Relaxed structures: In0.4375Al0.5625As/GaAs0.5Sb0.5 on InP(001)

Each layer is strained to the substrate's lattice, and an alloy is one quasirandom cell.

A superlattice of the two layers (Al14As38Ga24In10Sb10), relaxed in r2SCAN:
96
Lattice="8.3226 0 0 0 8.3226 0 0 0 35.0171" pbc="T T T"
Al 4.177 4.081 0.71
In 8.301 4.171 0.66
In 8.277 8.314 0.704
Al 4.196 0.07 0.778
As 2.174 4.234 2.12
As 6.142 4.142 2.201
As 2.157 8.245 2.161
As 6.157 0.018 2.279
In 2.109 2.096 3.65
Al 6.209 2.106 3.629
Al 2.128 6.222 3.573
Al 6.194 6.217 3.584
As 8.321 6.138 4.888
As 4.161 6.236 5.02
As 8.205 2.18 5.052
As 4.278 2.082 5.153
Al 4.188 4.195 6.448
Al 8.285 4.206 6.444
Al 4.193 8.286 6.447
In 8.282 8.275 6.453
As 2.087 4.168 7.75
As 2.19 8.321 7.845
As 6.223 4.278 7.868
As 6.12 8.212 7.963
In 2.145 2.111 9.391
In 6.185 2.106 9.395
In 2.143 6.216 9.395
Al 6.189 6.221 9.397
As 8.219 6.234 10.759
As 0.006 2.087 10.878
As 4.277 6.217 10.971
As 4.163 2.099 11.092
Al 4.195 4.196 12.426
In 8.281 4.201 12.402
Al 4.188 8.283 12.382
In 8.293 8.282 12.38
As 2.173 4.286 13.827
As 2.181 8.198 13.811
As 6.136 8.315 13.899
As 6.14 4.167 13.952
In 2.129 2.079 15.258
Al 6.197 2.057 15.275
Al 2.114 6.245 15.31
Al 6.211 6.264 15.296
As 8.31 6.261 16.641
As 8.224 2.061 16.668
As 4.177 6.258 16.718
As 4.266 2.067 16.79
Ga 8.231 4.153 18.003
Ga 8.3 0.011 18.076
Ga 4.263 4.18 18.094
Ga 4.181 8.307 18.15
As 2.054 0.017 19.481
Sb 2.057 4.153 19.521
As 6.277 4.164 19.509
As 6.267 8.316 19.51
Ga 6.258 2.072 20.903
Ga 6.322 6.245 20.873
Ga 1.983 6.361 20.942
Ga 2.072 1.971 20.997
As 4.195 2.034 22.336
As 8.296 2.047 22.341
Sb 4.177 6.268 22.396
As 8.291 6.281 22.353
Ga 8.32 4.159 23.673
Ga 8.235 0.01 23.781
Ga 4.161 4.027 23.783
Ga 4.271 0.115 23.89
Sb 2.055 0.039 25.328
As 6.29 0.047 25.303
Sb 2.042 4.116 25.317
Sb 6.278 4.131 25.309
Ga 6.252 6.363 26.727
Ga 6.353 1.976 26.843
Ga 2.08 6.238 26.846
Ga 1.955 2.078 26.965
Sb 4.191 2.048 28.359
As 8.276 2.039 28.393
Sb 4.205 6.281 28.364
Sb 8.286 6.268 28.381
Ga 8.209 4.047 29.822
Ga 8.319 0.1 29.929
Ga 4.292 4.157 29.883
Ga 4.159 0.012 29.996
As 6.254 0.039 31.339
Sb 2.077 4.136 31.3
As 6.263 4.119 31.344
As 2.066 0.047 31.354
Ga 6.31 6.249 32.654
Ga 2.001 6.336 32.742
Ga 6.215 2.067 32.799
Ga 2.12 2.011 32.862
As 8.312 2.062 34.133
As 8.287 6.263 34.096
Sb 4.189 6.262 34.219
As 4.182 2.052 34.301
